Relaxed structures: Zn3InAlSe6

Biaxial strain was applied to Zn3InAlSe6 in the (0001) plane. Positive strain is tensile. Indices refer to the conventional cell of the ordered crystal (R3). The atoms and the rest of the lattice relaxed, so that the only stress is the imposed one.

Zn3InAlSe6 (R3), relaxed in HSE06 (VASP):
{"group": "R3", "cell": {"a": 6.972, "c": 19.659}, "sites": [["Al", "3a", 0, 0, 0.8353], ["In", "3a", 0, 0, 0.4984], ["Se", "3a", 0, 0, 0.0536], ["Se", "3a", 0, 0, 0.3664], ["Se", "3a", 0, 0, 0.7103], ["Se", "9b", 0.0183, 0.3335, 0.8742], ["Zn", "9b", 0.0287, 0.355, 0.6668]]}

Zn3InAlSe6 (R3), relaxed in PBEsol (VASP):
{"group": "R3", "cell": {"a": 6.878, "c": 19.466}, "sites": [["Al", "3a", 0, 0, 0.8352], ["In", "3a", 0, 0, 0.4996], ["Se", "3a", 0, 0, 0.0557], ["Se", "3a", 0, 0, 0.3663], ["Se", "3a", 0, 0, 0.7087], ["Se", "9b", 0.031, 0.3454, 0.8742], ["Zn", "9b", 0.0292, 0.3563, 0.6663]]}

Zn3InAlSe6 (R3), -1.5% biaxial strain in the (0001) plane, relaxed in HSE06 (VASP):
{"group": "R3", "cell": {"a": 6.871, "c": 19.768}, "sites": [["Al", "3a", 0, 0, 0.1648], ["In", "3a", 0, 0, 0.5017], ["Se", "3a", 0, 0, 0.2891], ["Se", "3a", 0, 0, 0.6328], ["Se", "3a", 0, 0, 0.9459], ["Se", "9b", 0.0062, 0.358, 0.4588], ["Zn", "9b", 0.0071, 0.312, 0.0007]]}

Zn3InAlSe6 (R3), -1.5% biaxial strain in the (0001) plane, relaxed in PBEsol (VASP):
{"group": "R3", "cell": {"a": 6.775, "c": 19.603}, "sites": [["Al", "3a", 0, 0, 0.8349], ["In", "3a", 0, 0, 0.4993], ["Se", "3a", 0, 0, 0.0563], ["Se", "3a", 0, 0, 0.3672], ["Se", "3a", 0, 0, 0.7093], ["Se", "9b", 0.0369, 0.3509, 0.8746], ["Zn", "9b", 0.0294, 0.3565, 0.6654]]}

Zn3InAlSe6 (R3), -1.5% biaxial strain in the (0001) plane, relaxed in r2SCAN (VASP):
{"group": "R3", "cell": {"a": 6.835, "c": 19.75}, "sites": [["Al", "3a", 0, 0, 0.165], ["In", "3a", 0, 0, 0.5016], ["Se", "3a", 0, 0, 0.2895], ["Se", "3a", 0, 0, 0.633], ["Se", "3a", 0, 0, 0.9459], ["Se", "9b", 0.0087, 0.3612, 0.4584], ["Zn", "9b", 0.0069, 0.3118, 0.0009]]}

Zn3InAlSe6 (R3), +1.5% biaxial strain in the (0001) plane, relaxed in HSE06 (VASP):
{"group": "R3", "cell": {"a": 7.08, "c": 19.528}, "sites": [["Al", "3a", 0, 0, 0.1647], ["In", "3a", 0, 0, 0.5016], ["Se", "3a", 0, 0, 0.2903], ["Se", "3a", 0, 0, 0.6346], ["Se", "3a", 0, 0, 0.9467], ["Se", "9b", 0.0179, 0.34, 0.7927], ["Zn", "9b", 0.007, 0.3111, 0.999]]}

Zn3InAlSe6 (R3), +1.5% biaxial strain in the (0001) plane, relaxed in PBEsol (VASP):
{"group": "R3", "cell": {"a": 6.981, "c": 19.329}, "sites": [["Al", "3a", 0, 0, 0.1647], ["In", "3a", 0, 0, 0.5004], ["Se", "3a", 0, 0, 0.292], ["Se", "3a", 0, 0, 0.6347], ["Se", "3a", 0, 0, 0.9446], ["Se", "9b", 0.0059, 0.3579, 0.4595], ["Zn", "9b", 0.0062, 0.3101, 0.9994]]}

Zn3InAlSe6 (R3), +1.5% biaxial strain in the (0001) plane, relaxed in r2SCAN (VASP):
{"group": "R3", "cell": {"a": 7.044, "c": 19.481}, "sites": [["Al", "3a", 0, 0, 0.1649], ["In", "3a", 0, 0, 0.5011], ["Se", "3a", 0, 0, 0.2909], ["Se", "3a", 0, 0, 0.6346], ["Se", "3a", 0, 0, 0.9466], ["Se", "9b", 0.0188, 0.3363, 0.7924], ["Zn", "9b", 0.0063, 0.3108, 0.9993]]}

Zn3InAlSe6 (R3), +3% biaxial strain in the (0001) plane, relaxed in HSE06 (VASP):
{"group": "R3", "cell": {"a": 7.184, "c": 19.384}, "sites": [["Al", "3a", 0, 0, 0.8353], ["In", "3a", 0, 0, 0.4984], ["Se", "3a", 0, 0, 0.0533], ["Se", "3a", 0, 0, 0.3644], ["Se", "3a", 0, 0, 0.709], ["Se", "9b", 0.0041, 0.3198, 0.8738], ["Zn", "9b", 0.0303, 0.3564, 0.6684]]}

Zn3InAlSe6 (R3), +3% biaxial strain in the (0001) plane, relaxed in PBEsol (VASP):
{"group": "R3", "cell": {"a": 7.084, "c": 19.198}, "sites": [["Al", "3a", 0, 0, 0.8354], ["In", "3a", 0, 0, 0.4996], ["Se", "3a", 0, 0, 0.0553], ["Se", "3a", 0, 0, 0.3642], ["Se", "3a", 0, 0, 0.7074], ["Se", "9b", 0.0008, 0.3516, 0.5403], ["Zn", "9b", 0.03, 0.357, 0.6681]]}

Zn3InAlSe6 (R3), +3% biaxial strain in the (0001) plane, relaxed in r2SCAN (VASP):
{"group": "R3", "cell": {"a": 7.148, "c": 19.351}, "sites": [["Al", "3a", 0, 0, 0.8351], ["In", "3a", 0, 0, 0.4986], ["Se", "3a", 0, 0, 0.0538], ["Se", "3a", 0, 0, 0.3642], ["Se", "3a", 0, 0, 0.7085], ["Se", "9b", 0.0085, 0.3234, 0.8741], ["Zn", "9b", 0.0311, 0.357, 0.6682]]}

Zn3InAlSe6 (R3), +3% biaxial strain in the (0001) plane, other dimensions held, relaxed in HSE06 (VASP):
{"group": "R3", "cell": {"a": 7.184, "c": 19.665}, "sites": [["Al", "3a", 0, 0, 0.8354], ["In", "3a", 0, 0, 0.4977], ["Se", "3a", 0, 0, 0.0519], ["Se", "3a", 0, 0, 0.365], ["Se", "3a", 0, 0, 0.7101], ["Se", "9b", 0.0024, 0.3187, 0.8743], ["Zn", "9b", 0.0301, 0.3553, 0.6679]]}

Zn3InAlSe6 (R3), +3% biaxial strain in the (0001) plane, other dimensions held, relaxed in PBEsol (VASP):
{"group": "R3", "cell": {"a": 7.084, "c": 19.465}, "sites": [["Al", "3a", 0, 0, 0.8355], ["In", "3a", 0, 0, 0.4988], ["Se", "3a", 0, 0, 0.0539], ["Se", "3a", 0, 0, 0.3647], ["Se", "3a", 0, 0, 0.7085], ["Se", "9b", 0.0019, 0.3511, 0.5409], ["Zn", "9b", 0.0298, 0.356, 0.6676]]}

Zn3InAlSe6 (R3), +3% biaxial strain in the (0001) plane, other dimensions held, relaxed in r2SCAN (VASP):
{"group": "R3", "cell": {"a": 7.148, "c": 19.614}, "sites": [["Al", "3a", 0, 0, 0.8353], ["In", "3a", 0, 0, 0.498], ["Se", "3a", 0, 0, 0.0524], ["Se", "3a", 0, 0, 0.3647], ["Se", "3a", 0, 0, 0.7096], ["Se", "9b", 0.0071, 0.3225, 0.8746], ["Zn", "9b", 0.0306, 0.3559, 0.6677]]}
